Relaxed crystal structures

Bi2O3 (P-421c), relaxed in PBE:
{"group": "P-42_1c", "cell": {"a": 8.067, "c": 5.763}, "sites": [["Bi", "8e", 0.0332, 0.2644, 0.258], ["O", "8e", 0.2872, 0.3274, 0.0662], ["O", "4d", 0, 0.5, 0.4225]]}

Bi2O3 (Pccn), relaxed in PBE:
{"group": "Pccn", "cell": {"a": 5.466, "b": 12.808, "c": 5.738}, "sites": [["Bi", "8e", 0.0573, 0.125, 0.1802], ["O", "4c", 0.25, 0.25, -0.0114], ["O", "8e", 0.1355, 0.054, 0.8406]]}

Bi2O3 (P42/nmc), relaxed in PBE:
{"group": "P4_2/nmc", "origin": 1, "cell": {"a": 7.891, "c": 5.777}, "sites": [["Bi", "8g", 0, 0.2575, 0.251], ["O", "8f", 0.2983, 0.2983, 0], ["O", "4d", 0, 0.5, 0.4098]]}

Bi2O3 (P31c), relaxed in PBE:
{"group": "P31c", "cell": {"a": 7.931, "c": 6.194}, "sites": [["Bi", "2b", "1/3", "2/3", 0.59], ["Bi", "6c", 0.1989, 0.3376, 0.0867], ["O", "6c", 0.1145, 0.2508, 0.466], ["O", "6c", 0.4073, 0.489, 0.7866]]}

Bi2O3 (Pnma), relaxed in PBE:
{"group": "Pnma", "cell": {"a": 10.095, "b": 3.528, "c": 9.657}, "sites": [["Bi", "4c", 0.5057, 0.25, 0.1762], ["Bi", "4c", 0.657, 0.75, 0.4738], ["O", "4c", 0.5951, 0.75, 0.0733], ["O", "4c", 0.6784, 0.25, 0.3198], ["O", "4c", 0.4563, 0.75, 0.392]]}

Bi2O3 (P-3m1), relaxed in PBE:
{"group": "P-3m1", "cell": {"a": 3.887, "c": 6.04}, "sites": [["Bi", "2d", "1/3", "2/3", 0.2448], ["O", "2d", "1/3", "2/3", 0.6313], ["O", "1a", 0, 0, 0]]}

Bi2O3 (C2), relaxed in PBE:
{"group": "C2", "cell": {"a": 6.693, "b": 3.936, "c": 6.052, "beta": 90.22}, "sites": [["Bi", "4c", 0.3313, 0, 0.2451], ["O", "4c", 0.3323, 0.0278, 0.632], ["O", "2a", 0, 0.0657, 0]]}

Bi2O3 (C2/c), relaxed in PBE:
{"group": "C2/c", "cell": {"a": 12.749, "b": 8.092, "c": 6.765, "beta": 88.23}, "sites": [["Bi", "8f", 0.1111, 0.1385, 0.1001], ["Bi", "8f", 0.1367, 0.3701, 0.5975], ["O", "4e", 0, 0.3099, 0.25], ["O", "4e", 0, 0.9525, 0.25], ["O", "8f", 0.1693, 0.4082, 0.9397], ["O", "8f", 0.1931, 0.1624, 0.3827]]}
